Relaxed structures from a DFT study of these cases:
- a single Ru adatom on monolayer MoS2
- a 2-atom Ru cluster on monolayer MoS2
- a 3-atom Ru cluster on monolayer MoS2
- a 4-atom Ru cluster on monolayer MoS2
- a 5-atom Ru cluster on monolayer MoS2
- a 6-atom Ru cluster on monolayer MoS2

They can include metastable forms and reference structures, such as a clean host or a free molecule. Learned potentials proposed many of the starting structures, and made any amorphous part.

A slab (Mo16Ru5S32, net moment 4 μB), relaxed in rev-vdW-DF2:
53
Lattice="12.6803 0 0 6.3402 10.9815 0 0 0 21.5842" pbc="T T F"
S 9.498 9.144 1.947
S 1.558 0.931 1.969
S 4.795 0.935 1.962
S 7.939 0.923 1.995
S 11.091 0.914 1.996
S 3.175 3.666 1.981
S 6.343 3.662 1.992
S 9.507 3.657 1.996
S 12.675 3.657 1.979
S 4.741 6.398 1.986
S 7.913 6.384 1.984
S 11.096 6.375 1.969
S 14.273 6.407 1.981
S 6.315 9.152 1.984
S 12.718 9.176 1.962
S 15.853 9.153 1.992
Mo 3.192 0.054 3.478
Mo 14.266 2.758 3.545
Mo 12.692 5.485 3.545
Mo 7.879 8.21 3.521
Mo 11.153 8.228 3.477
Mo 6.353 0.007 3.562
Mo 12.677 0 3.569
Mo 7.925 2.749 3.568
Mo 11.098 2.747 3.56
Mo 4.752 2.751 3.555
Mo 6.315 5.494 3.557
Mo 9.509 5.488 3.569
Mo 15.845 5.488 3.562
Mo 4.745 8.212 3.557
Mo 14.269 8.23 3.555
Mo 15.853 10.979 3.568
S 9.503 9.147 4.902
S 1.585 0.93 5.141
S 7.937 0.922 5.138
S 11.092 0.922 5.132
S 3.165 3.658 5.126
S 6.329 3.665 5.129
S 9.515 3.655 5.132
S 12.687 3.664 5.124
S 4.742 6.398 5.138
S 11.108 6.399 5.14
S 14.26 6.403 5.126
S 15.848 9.14 5.129
S 4.78 0.931 5.181
S 7.912 6.357 5.195
S 6.292 9.164 5.195
S 12.707 9.165 5.181
Ru 8.12 8.348 6.415
Ru 10.874 8.325 6.423
Ru 9.477 10.746 6.423
Ru 9.729 8.002 8.484
Ru 8.621 9.918 8.483

A slab (Mo16Ru6S32, net moment 4 μB), relaxed in r2SCAN+rVV10:
54
Lattice="12.6896 0 0 6.3448 10.9895 0 0 0 21.6" pbc="T T F"
S 3.173 3.62 1.926
S 1.582 0.865 2.019
S 4.764 0.865 2.019
S 7.918 0.891 2.001
S 11.12 0.889 2.003
S 6.364 3.658 1.954
S 9.515 3.671 1.962
S 12.666 3.653 1.952
S 7.949 6.435 1.982
S 11.086 6.435 1.981
S 4.801 6.457 1.964
S 14.236 6.456 1.965
S 6.338 9.163 2.042
S 9.516 9.166 2.028
S 12.698 9.163 2.037
S 15.86 9.169 2.041
Mo 15.865 5.518 3.443
Mo 4.798 2.721 3.49
Mo 7.944 2.743 3.521
Mo 11.086 2.743 3.52
Mo 14.236 2.721 3.49
Mo 6.374 5.492 3.526
Mo 9.516 5.494 3.541
Mo 12.659 5.49 3.523
Mo 6.362 0 3.599
Mo 9.516 0.037 3.578
Mo 12.678 0 3.604
Mo 7.938 8.232 3.574
Mo 11.097 8.233 3.572
Mo 14.29 8.244 3.556
Mo 17.428 8.245 3.557
Mo 9.518 10.983 3.599
S 3.173 3.711 4.917
S 7.928 0.962 5.125
S 11.105 0.959 5.126
S 6.409 3.684 5.106
S 9.516 3.664 5.085
S 12.629 3.681 5.101
S 4.748 6.274 5.12
S 14.283 6.272 5.119
S 7.936 6.397 5.107
S 11.1 6.396 5.104
S 9.518 9.143 5.141
S 1.588 0.943 5.177
S 4.761 0.942 5.175
S 6.333 9.114 5.171
S 12.7 9.113 5.17
S 15.861 9.398 5.347
Ru 14.467 8.035 6.33
Ru 17.254 8.035 6.331
Ru 4.612 3.114 6.378
Ru 14.425 3.118 6.38
Ru 4.285 5.38 7.244
Ru 14.77 5.382 7.251

A slab (Mo16Ru6S32), relaxed in r2SCAN+rVV10:
54
Lattice="12.6896 0 0 6.3448 10.9895 0 0 0 21.6" pbc="T T F"
S 1.575 0.887 1.991
S 4.759 0.903 1.976
S 7.932 0.937 1.966
S 11.093 0.922 1.972
S 3.202 3.665 1.998
S 6.381 3.68 1.996
S 9.523 3.677 2.022
S 12.671 3.685 1.993
S 4.762 6.394 2.026
S 7.93 6.411 2.027
S 11.072 6.435 1.993
S 14.29 6.411 1.981
S 6.341 9.118 1.992
S 12.673 9.147 1.968
S 15.877 9.145 1.965
S 9.502 9.162 2.024
Mo 3.181 0.015 3.536
Mo 1.585 2.742 3.519
Mo 4.814 2.729 3.539
Mo 11.102 2.735 3.536
Mo 12.675 5.547 3.539
Mo 15.85 5.493 3.545
Mo 14.281 8.261 3.517
Mo 12.708 10.976 3.518
Mo 15.842 10.98 3.513
Mo 18.996 10.952 3.534
Mo 7.943 2.74 3.565
Mo 6.354 5.48 3.583
Mo 9.525 5.511 3.581
Mo 7.912 8.243 3.58
Mo 17.433 8.239 3.561
Mo 11.107 8.256 3.563
S 11.064 0.844 5.118
S 4.851 0.924 5.134
S 7.939 0.897 5.093
S 1.415 0.963 5.136
S 3.216 3.494 5.134
S 6.363 3.652 5.128
S 12.814 3.779 5.124
S 7.931 6.413 5.136
S 11.103 6.432 5.126
S 14.224 6.483 5.14
S 6.325 9.15 5.124
S 12.704 9.171 5.093
S 15.844 9.163 5.093
S 9.549 3.657 5.156
S 4.738 6.393 5.155
S 9.509 9.191 5.152
Ru 3.074 0.277 6.343
Ru 11.389 2.704 6.352
Ru 15.682 5.276 6.354
Ru 13.458 1.576 7.224
Ru 3.022 2.631 7.222
Ru 13.673 4.013 7.168

A slab (Mo16Ru6S32, net moment 10 μB), relaxed in r2SCAN+rVV10:
54
Lattice="12.6896 0 0 6.3448 10.9895 0 0 0 21.6" pbc="T T F"
S 1.609 0.924 1.994
S 4.758 0.915 1.997
S 7.909 0.924 1.994
S 11.103 0.916 1.974
S 3.178 3.666 2.001
S 6.34 3.666 2.001
S 9.499 3.678 1.994
S 12.708 3.678 1.994
S 4.758 6.405 2.001
S 7.931 6.411 1.997
S 11.103 6.419 1.994
S 14.275 6.411 1.997
S 6.348 9.134 1.994
S 15.858 9.134 1.994
S 9.525 9.154 1.994
S 12.682 9.153 1.994
Mo 11.103 2.791 3.512
Mo 6.383 10.968 3.512
Mo 15.824 10.968 3.512
Mo 4.759 2.746 3.56
Mo 1.597 2.754 3.566
Mo 7.92 2.754 3.566
Mo 6.346 5.495 3.56
Mo 9.527 5.509 3.552
Mo 12.68 5.509 3.552
Mo 15.861 5.495 3.56
Mo 4.759 8.229 3.566
Mo 7.949 8.243 3.551
Mo 11.103 8.242 3.562
Mo 14.258 8.243 3.551
Mo 9.525 10.974 3.552
Mo 12.682 10.974 3.551
S 11.103 0.916 4.931
S 4.759 0.907 5.111
S 3.184 3.67 5.117
S 6.333 3.67 5.116
S 4.759 6.397 5.116
S 7.938 6.415 5.111
S 11.103 6.415 5.118
S 14.268 6.415 5.111
S 9.521 9.156 5.118
S 12.686 9.156 5.118
S 1.627 0.93 5.166
S 7.89 0.93 5.166
S 9.484 3.692 5.166
S 12.723 3.692 5.166
S 6.353 9.115 5.166
S 15.854 9.115 5.166
Ru 9.698 0.105 6.397
Ru 12.508 0.105 6.397
Ru 11.103 2.538 6.397
Ru 9.867 1.63 8.472
Ru 12.34 1.63 8.472
Ru 17.448 10.478 8.472

A slab (Mo16Ru6S32), relaxed in PBEsol:
54
Lattice="12.5632 0 0 6.2816 10.8801 0 0 0 21.3849" pbc="T T F"
S 4.709 0.896 1.935
S 7.855 0.931 1.926
S 10.985 0.917 1.933
S 14.15 6.346 1.936
S 10.957 6.372 1.947
S 12.545 9.057 1.926
S 15.721 9.053 1.926
S 1.561 0.883 1.959
S 3.166 3.629 1.97
S 6.318 3.643 1.956
S 9.431 3.639 1.984
S 12.546 3.643 1.96
S 4.712 6.329 1.988
S 7.85 6.347 1.985
S 6.278 9.026 1.951
S 9.408 9.073 1.982
Mo 3.151 0.013 3.505
Mo 1.567 2.715 3.498
Mo 4.769 2.705 3.504
Mo 7.865 2.713 3.531
Mo 10.991 2.708 3.509
Mo 6.29 5.425 3.545
Mo 15.691 5.442 3.515
Mo 9.431 5.457 3.541
Mo 12.542 5.494 3.493
Mo 7.834 8.162 3.541
Mo 10.995 8.175 3.526
Mo 14.139 8.178 3.48
Mo 17.26 8.155 3.527
Mo 18.809 10.839 3.497
Mo 12.582 10.868 3.479
Mo 15.686 10.871 3.479
S 10.957 0.829 5.082
S 4.811 0.916 5.094
S 7.861 0.886 5.06
S 1.375 0.954 5.12
S 3.195 3.431 5.127
S 6.298 3.617 5.098
S 9.451 3.623 5.121
S 12.694 3.767 5.103
S 4.691 6.328 5.12
S 7.853 6.349 5.1
S 10.994 6.366 5.091
S 14.077 6.417 5.094
S 6.265 9.058 5.092
S 9.416 9.102 5.11
S 12.578 9.082 5.057
S 15.684 9.069 5.059
Ru 3.053 0.25 6.289
Ru 11.252 2.684 6.302
Ru 15.545 5.24 6.297
Ru 13.559 3.98 7.143
Ru 13.313 1.586 7.189
Ru 2.965 2.566 7.193

A slab (Mo16Ru6S32), relaxed in rev-vdW-DF2:
54
Lattice="12.6803 0 0 6.3402 10.9815 0 0 0 21.5842" pbc="T T F"
S 7.929 0.938 1.944
S 12.663 9.141 1.943
S 15.867 9.138 1.943
S 1.576 0.897 1.991
S 4.751 0.907 1.959
S 11.09 0.925 1.958
S 3.191 3.659 1.999
S 6.374 3.675 1.978
S 9.523 3.673 2.007
S 12.668 3.675 1.993
S 4.756 6.385 2.008
S 7.923 6.405 2.007
S 11.062 6.43 1.969
S 14.28 6.405 1.959
S 6.336 9.113 1.972
S 9.493 9.159 2.005
Mo 3.183 0.013 3.539
Mo 1.583 2.741 3.545
Mo 4.815 2.73 3.54
Mo 11.094 2.731 3.544
Mo 12.659 5.548 3.529
Mo 15.835 5.494 3.546
Mo 14.269 8.256 3.508
Mo 18.982 10.938 3.532
Mo 12.699 10.969 3.507
Mo 15.831 10.973 3.507
Mo 7.938 2.737 3.559
Mo 6.349 5.474 3.576
Mo 9.52 5.509 3.572
Mo 7.905 8.237 3.572
Mo 17.421 8.231 3.554
Mo 11.099 8.252 3.554
S 11.056 0.831 5.127
S 4.859 0.922 5.137
S 7.934 0.895 5.098
S 6.364 3.65 5.139
S 7.926 6.408 5.142
S 11.094 6.431 5.133
S 14.206 6.484 5.135
S 6.319 9.137 5.134
S 9.505 9.183 5.148
S 12.694 9.167 5.095
S 15.831 9.154 5.097
S 1.386 0.959 5.171
S 3.23 3.462 5.181
S 9.537 3.656 5.159
S 12.813 3.809 5.163
S 4.733 6.388 5.155
Ru 3.082 0.261 6.351
Ru 11.365 2.7 6.36
Ru 15.671 5.285 6.355
Ru 13.706 4.024 7.231
Ru 13.426 1.612 7.266
Ru 2.991 2.567 7.276

A slab (Mo16Ru6S32, net moment 4 μB), relaxed in PBEsol:
54
Lattice="12.5632 0 0 6.2816 10.8801 0 0 0 21.3849" pbc="T T F"
S 4.711 0.907 1.946
S 7.852 6.346 1.946
S 14.134 6.347 1.946
S 10.993 6.352 1.936
S 9.427 9.064 1.936
S 12.558 9.064 1.936
S 1.572 0.911 1.963
S 7.851 0.911 1.964
S 10.993 0.907 1.992
S 3.137 3.624 1.956
S 6.286 3.624 1.956
S 9.418 3.626 1.964
S 12.567 3.626 1.964
S 4.711 6.352 1.956
S 6.278 9.063 1.964
S 15.707 9.064 1.964
Mo 1.572 2.721 3.531
Mo 4.711 2.717 3.511
Mo 7.851 2.721 3.531
Mo 10.993 2.763 3.519
Mo 6.285 5.442 3.511
Mo 15.701 5.442 3.511
Mo 9.438 5.457 3.503
Mo 12.548 5.457 3.503
Mo 4.711 8.159 3.532
Mo 7.874 8.165 3.503
Mo 10.993 8.16 3.508
Mo 14.111 8.165 3.503
Mo 6.319 10.859 3.519
Mo 9.43 10.858 3.503
Mo 12.556 10.858 3.503
Mo 15.667 10.859 3.519
S 10.993 0.906 5.002
S 1.641 0.919 5.138
S 4.711 0.896 5.063
S 7.782 0.919 5.138
S 3.156 3.635 5.071
S 6.267 3.635 5.071
S 9.376 3.681 5.139
S 12.609 3.681 5.139
S 4.711 6.329 5.071
S 7.861 6.352 5.063
S 10.993 6.358 5.073
S 14.125 6.352 5.063
S 6.306 8.999 5.139
S 15.68 9 5.139
S 9.432 9.061 5.073
S 12.554 9.061 5.073
Ru 9.513 0.053 6.368
Ru 12.474 0.052 6.367
Ru 10.993 2.615 6.367
Ru 9.823 1.582 8.358
Ru 12.164 1.583 8.358
Ru 17.277 10.436 8.357

A slab (Mo16Ru6S32, net moment 4 μB), relaxed in rev-vdW-DF2:
54
Lattice="12.6803 0 0 6.3402 10.9815 0 0 0 21.5842" pbc="T T F"
S 1.587 0.918 1.987
S 4.755 0.915 1.97
S 7.923 0.918 1.987
S 11.095 0.915 2.015
S 3.167 3.659 1.979
S 6.343 3.659 1.979
S 9.507 3.661 1.987
S 12.684 3.661 1.987
S 4.755 6.409 1.979
S 7.925 6.406 1.97
S 11.095 6.411 1.96
S 14.265 6.406 1.97
S 6.339 9.148 1.987
S 9.515 9.149 1.96
S 12.676 9.149 1.96
S 15.852 9.148 1.987
Mo 4.755 2.742 3.545
Mo 6.343 5.492 3.545
Mo 9.525 5.509 3.537
Mo 12.665 5.509 3.537
Mo 15.847 5.492 3.545
Mo 7.948 8.24 3.537
Mo 11.095 8.236 3.541
Mo 14.242 8.24 3.537
Mo 9.518 10.959 3.537
Mo 12.672 10.959 3.537
Mo 1.586 2.746 3.562
Mo 7.924 2.746 3.562
Mo 11.095 2.789 3.552
Mo 4.755 8.235 3.562
Mo 6.378 10.96 3.553
Mo 15.813 10.96 3.553
S 11.096 0.915 5.046
S 4.755 0.905 5.106
S 3.184 3.668 5.113
S 6.327 3.668 5.113
S 4.755 6.39 5.113
S 7.934 6.411 5.106
S 11.095 6.417 5.116
S 14.257 6.411 5.106
S 9.52 9.145 5.116
S 12.67 9.145 5.116
S 1.655 0.929 5.18
S 7.855 0.929 5.179
S 9.463 3.714 5.179
S 12.727 3.714 5.179
S 6.363 9.083 5.18
S 15.827 9.084 5.179
Ru 9.604 0.055 6.431
Ru 12.588 0.054 6.432
Ru 11.095 2.638 6.429
Ru 9.918 1.594 8.431
Ru 12.279 1.596 8.429
Ru 17.437 10.528 8.429
